Relaxed crystal structures

HgMn(SeCN)4 (I-4), relaxed in r2SCAN:
{"group": "I-4", "cell": {"a": 11.471, "c": 4.816}, "sites": [["Hg", "2a", 0, 0, 0], ["Mn", "2c", 0, 0.5, 0.25], ["C", "8g", 0.0728, 0.2792, 0.885], ["N", "8g", 0.0447, 0.361, 0.0124], ["Se", "8g", 0.1184, 0.1555, 0.6852]]}

LiSrC2N (Pm), relaxed in PBEsol:
{"group": "Pm", "cell": {"a": 4.734, "b": 3.664, "c": 4.11, "beta": 100.5}, "sites": [["Sr", "1b", 0.303, 0.5, 0.697], ["Li", "1a", 0.6613, 0, 0.2948], ["C", "1a", 0.0137, 0, 0.0197], ["C", "1a", 0.7778, 0, 0.8038], ["N", "1a", 0.2552, 0, 0.2194]]}

LiSrCa3C6N3 (R3m), relaxed in r2SCAN:
{"group": "R3m", "cell": {"a": 9.959, "c": 6.587}, "sites": [["Li", "3a", 0, 0, 0], ["Sr", "3a", 0, 0, 0.4926], ["Ca", "9b", 0.8325, 0.1675, 0.1605], ["C", "9b", 0.1164, 0.8836, 0.2], ["C", "9b", 0.1707, 0.8293, 0.335], ["N", "9b", 0.2248, 0.7752, 0.467]]}

LiCaC2N (P1), relaxed in r2SCAN:
{"group": "P1", "cell": {"a": 3.702, "b": 3.739, "c": 4.844, "alpha": 96.28, "beta": 101.77, "gamma": 88.77}, "sites": [["Li", "1a", 0.7, 0.87, 0.36], ["Ca", "1a", 0.3283, 0.3448, 0.7542], ["C", "1a", 0.0099, -0.0288, 0.0412], ["C", "1a", 0.8223, 0.8289, 0.7995], ["N", "1a", 0.1974, 0.1265, 0.2674]]}

LiCaC2N (Cm), relaxed in PBEsol:
{"group": "Cm", "cell": {"a": 5.386, "b": 4.83, "c": 4.827, "beta": 103.89}, "sites": [["Li", "2a", 0, 0, 0], ["Ca", "2a", 0.4118, 0, 0.5882], ["C", "2a", 0.6095, 0, 0.1094], ["C", "2a", 0.7867, 0, 0.3424], ["N", "2a", 0.9577, 0, 0.5815]]}

LiCaC2N (P1), relaxed in PBEsol:
{"group": "P1", "cell": {"a": 3.569, "b": 7.078, "c": 4.973, "alpha": 101.1, "beta": 101.21, "gamma": 83.57}, "sites": [["Ca", "1a", 0.67, 0.325, 0.275], ["Li", "1a", 0.7608, 0.8786, 0.3365], ["Li", "1a", 0.2775, 0.1145, 0.6655], ["Ca", "1a", 0.3556, 0.6817, 0.7514], ["C", "1a", -0.0037, -0.0035, -0.0176], ["C", "1a", 0.203, 0.0648, 0.2179], ["N", "1a", 0.8056, 0.922, 0.7478], ["C", "1a", -0.0058, 0.4938, -0.0107], ["C", "1a", 0.1244, 0.5897, 0.233], ["N", "1a", 0.8546, 0.4033, 0.7486]]}

LiCaC2N (P1), relaxed in r2SCAN:
{"group": "P1", "cell": {"a": 3.6, "b": 7.154, "c": 4.995, "alpha": 101.35, "beta": 101.5, "gamma": 83.47}, "sites": [["Ca", "1a", 0.67, 0.325, 0.275], ["Li", "1a", 0.7677, 0.8806, 0.3389], ["Li", "1a", 0.2812, 0.1115, 0.6656], ["Ca", "1a", 0.3571, 0.6817, 0.7547], ["C", "1a", 0.9996, 0.9968, 0.9838], ["C", "1a", 0.2032, 0.064, 0.2185], ["N", "1a", 0.8101, 0.9232, 0.7499], ["C", "1a", 0.9931, 0.4942, 0.991], ["C", "1a", 0.1212, 0.5889, 0.2333], ["N", "1a", 0.8547, 0.4044, 0.7516]]}

NaCaC2N (Cm), relaxed in PBEsol:
{"group": "Cm", "cell": {"a": 5.206, "b": 5.108, "c": 5.256, "beta": 106.03}, "sites": [["Na", "2a", 0.693, 0, 0.302], ["Ca", "2a", 0.3266, 0, 0.7188], ["C", "2a", 0.0198, 0, 0.0339], ["C", "2a", 0.8407, 0, 0.8029], ["N", "2a", 0.1987, 0, 0.2529]]}

LiCaC2N (Cmc21), relaxed in PBEsol:
{"group": "Cmc2_1", "cell": {"a": 3.374, "b": 13.625, "c": 5.078}, "sites": [["Li", "4a", 0, 0.2352, 0.647], ["Ca", "4a", 0, 0.5686, 0.8277], ["N", "4a", 0, 0.1823, 0.031], ["C", "4a", 0, 0.1312, 0.2437], ["C", "4a", 0, 0.0786, 0.4557]]}

LiBaCa3C6N3 (R3m), relaxed in r2SCAN:
{"group": "R3m", "cell": {"a": 9.801, "c": 6.965}, "sites": [["Li", "3a", 0, 0, 0], ["Ba", "3a", 0, 0, 0.5042], ["Ca", "9b", 0.8328, 0.1672, 0.1748], ["C", "9b", 0.1258, 0.8742, 0.2043], ["C", "9b", 0.172, 0.828, 0.3517], ["N", "9b", 0.2188, 0.7812, 0.4952]]}
